Relaxed structures from a DFT study of the aqueous cleavage of the B-O bond of B(OH)2-OPO(OH)2 (a cluster model of borophosphosilicate glass) by water; 3 further explicit waters

They can include metastable forms and fragments. Learned potentials proposed many of the starting structures.

The reactants' complex (1 B, 12 H, 10 O and 1 P atoms, singlet), relaxed in B3LYP-D4 in a continuum of water:
24
pbc="F F F"
O 1.013 0.414 -0.394
P 0.63 -0.546 0.682
O 1.383 -1.904 0.655
O 0.881 -0.043 2.133
O -0.901 -0.943 0.583
B -2.161 -0.369 0.397
O -2.413 0.941 0.179
O -3.235 -1.215 0.443
O -0.362 2.708 -0.011
O 1.267 -0.646 -2.926
O 1.574 -3.004 -1.63
O 0.179 2.364 2.636
H 1.442 -2.38 -0.264
H 0.584 0.921 2.354
H -1.662 1.579 0.111
H -2.99 -2.137 0.61
H 0.279 2.027 -0.327
H -0.364 3.429 -0.658
H 2.078 -0.316 -3.341
H 1.197 -0.162 -2.069
H 0.822 -3.585 -1.825
H 1.467 -2.216 -2.227
H -0.642 2.396 3.154
H -0.066 2.685 1.735

The products' complex (1 B, 12 H, 10 O and 1 P atoms, singlet), relaxed in B3LYP-D4 in a continuum of water:
24
pbc="F F F"
O -0.978 0.847 0.593
P 0.134 1.745 1.03
O 1.463 1.015 1.382
O -0.215 2.546 2.354
O 0.507 2.846 -0.01
B -0.462 -1.533 -2.156
O -0.493 -2.526 -1.221
O -0.723 -0.206 -1.91
O 1.309 -1.255 2.546
O -1.064 -1.746 1.321
O 0.759 2.037 -2.429
O -0.155 -1.836 -3.464
H 1.397 0.114 1.882
H -1.08 2.991 2.348
H -0.731 -2.249 -0.301
H -0.877 0.055 -0.972
H 0.427 -1.58 2.234
H 1.233 -1.175 3.51
H -1.885 -2.05 1.737
H -1.176 -0.777 1.153
H 1.679 1.812 -2.639
H 0.633 2.532 -0.984
H 0.019 -2.78 -3.599
H 0.277 1.175 -2.402

An intermediate (1 B, 12 H, 10 O and 1 P atoms, singlet), relaxed in B3LYP-D4 in a continuum of water:
24
pbc="F F F"
O 2.462 -0.566 -0.879
P 0.977 -0.154 -1.174
O 0.614 -0.48 -2.578
O 0.826 1.399 -0.924
O 0.13 -0.887 -0.094
B -1.188 -0.732 0.565
O -1.85 -1.978 0.722
O -1.017 -0.009 1.79
O -2.109 0.169 -0.378
O 3.208 0.206 1.486
O 0.957 1.792 1.675
O -2.089 -0.604 -2.809
H -2.401 -1.515 -2.928
H 0.9 1.674 0.042
H -1.852 -2.502 -0.092
H -1.822 0.025 2.325
H 0.171 1.215 1.871
H -1.855 1.108 -0.396
H 2.795 -0.313 0.052
H 2.459 0.807 1.713
H 0.801 2.647 2.105
H 3.173 -0.506 2.143
H -2.19 -0.152 -1.357
H -1.1 -0.645 -2.88

An intermediate (1 B, 12 H, 10 O and 1 P atoms, singlet), relaxed in B3LYP-D4 in a continuum of water:
24
pbc="F F F"
O -1.397 1.682 -1.583
P -1.264 1.148 -0.199
O -2.269 -0.04 0.1
O -1.594 2.294 0.827
O 0.151 0.592 0.108
B 0.61 -0.653 0.853
O -0.417 -1.695 0.79
O 0.865 -0.23 2.214
O -0.922 1.532 3.215
O 0.25 0.51 -3.35
O 1.817 -1.143 0.158
O 1.56 -1.36 -2.3
H -1.743 -0.851 0.401
H -1.4 2.039 1.795
H -0.272 -2.306 0.054
H 1.096 -0.98 2.781
H 0.852 1.193 -3.687
H -1.633 1.056 3.673
H -0.268 0.834 2.941
H -0.359 0.975 -2.712
H 1.667 -1.257 -1.236
H 2.588 -0.586 0.345
H 1.081 -2.188 -2.48
H 1.001 -0.567 -2.707
